Relaxed structures: Fm-3m NaF(100) on Fm-3m CsH(100)

2 cells of NaF(100) on 1 of CsH(100), with [010] along [011]; the film is strained by −1.8% and −1.8% in the plane and +0.8% along its normal. The learned potential PET-MAD placed the film on the substrate, for up to three pairs of terminations. DFT then relaxed up to 6 Å on each side of the interface, with the rest of the substrate held and the rest of the film rigid, and the same atoms of each slab alone.

The interface (6 Cs, 16 F, 6 H and 16 Na atoms), relaxed in r2SCAN+rVV10:
44
Lattice="4.4652 0 0 0 4.4652 0 0 0 48" pbc="T T F"
Cs 2.232 2.231 6.593
H 4.46 4.459 6.658
Cs 0.012 0.009 9.747
H 2.224 2.231 9.733
H 0 0 12.913
Cs 2.233 2.233 12.913
Cs 0 0 16.07
H 2.233 2.233 16.07
H 4.417 0.012 19.239
Cs 2.188 2.245 19.228
Cs 4.399 0.007 22.358
H 2.16 2.238 22.376
Na 2.142 2.242 24.924
F 2.136 0.01 25.198
F 4.373 2.244 25.198
Na 4.37 0.011 25.471
F 2.139 2.241 27.525
Na 2.138 0.008 27.564
F 4.37 0.009 27.64
Na 4.371 2.241 27.563
F 2.137 0.007 29.881
Na 4.369 0.005 29.906
Na 2.136 2.239 29.864
F 4.369 2.239 29.881
Na 2.135 0.005 32.189
F 4.368 0.005 32.189
F 2.135 2.238 32.189
Na 4.368 2.238 32.189
F 2.135 0.005 34.481
Na 4.368 0.005 34.481
Na 2.135 2.238 34.481
F 4.368 2.238 34.481
Na 2.135 0.005 36.773
F 4.368 0.005 36.773
F 2.135 2.238 36.773
Na 4.368 2.238 36.773
F 2.142 0.009 39.073
Na 4.373 0.009 39.081
Na 2.141 2.241 39.081
F 4.374 2.242 39.073
Na 2.135 0.004 41.367
F 4.368 0.004 41.406
F 2.136 2.237 41.406
Na 4.368 2.236 41.367

The strained slab of Fm-3m NaF(100) alone (16 F and 16 Na atoms), relaxed in r2SCAN+rVV10:
32
Lattice="4.4652 0 0 0 4.4652 0 0 0 30.24" pbc="T T F"
Na 2.128 2.229 7.072
F 4.361 2.231 7.058
F 2.128 4.463 7.058
Na 4.361 4.464 7.076
F 2.13 2.23 9.373
Na 4.364 2.232 9.368
Na 2.129 4.463 9.369
F 4.362 4.464 9.373
Na 2.13 2.232 11.677
F 4.364 2.232 11.677
F 2.131 4.464 11.677
Na 4.364 4.464 11.678
Na 2.131 0.002 13.98
F 4.364 0.002 13.98
F 2.131 2.234 13.98
Na 4.364 2.234 13.98
F 2.131 0.002 16.272
Na 4.364 0.002 16.272
Na 2.131 2.234 16.272
F 4.364 2.234 16.272
Na 2.131 0.002 18.564
F 4.364 0.002 18.564
F 2.131 2.234 18.564
Na 4.364 2.234 18.564
F 2.138 0.006 20.864
Na 4.369 0.005 20.872
Na 2.137 2.238 20.872
F 4.37 2.238 20.864
Na 2.131 0 23.159
F 4.364 0.001 23.197
F 2.132 2.234 23.197
Na 4.364 2.233 23.159
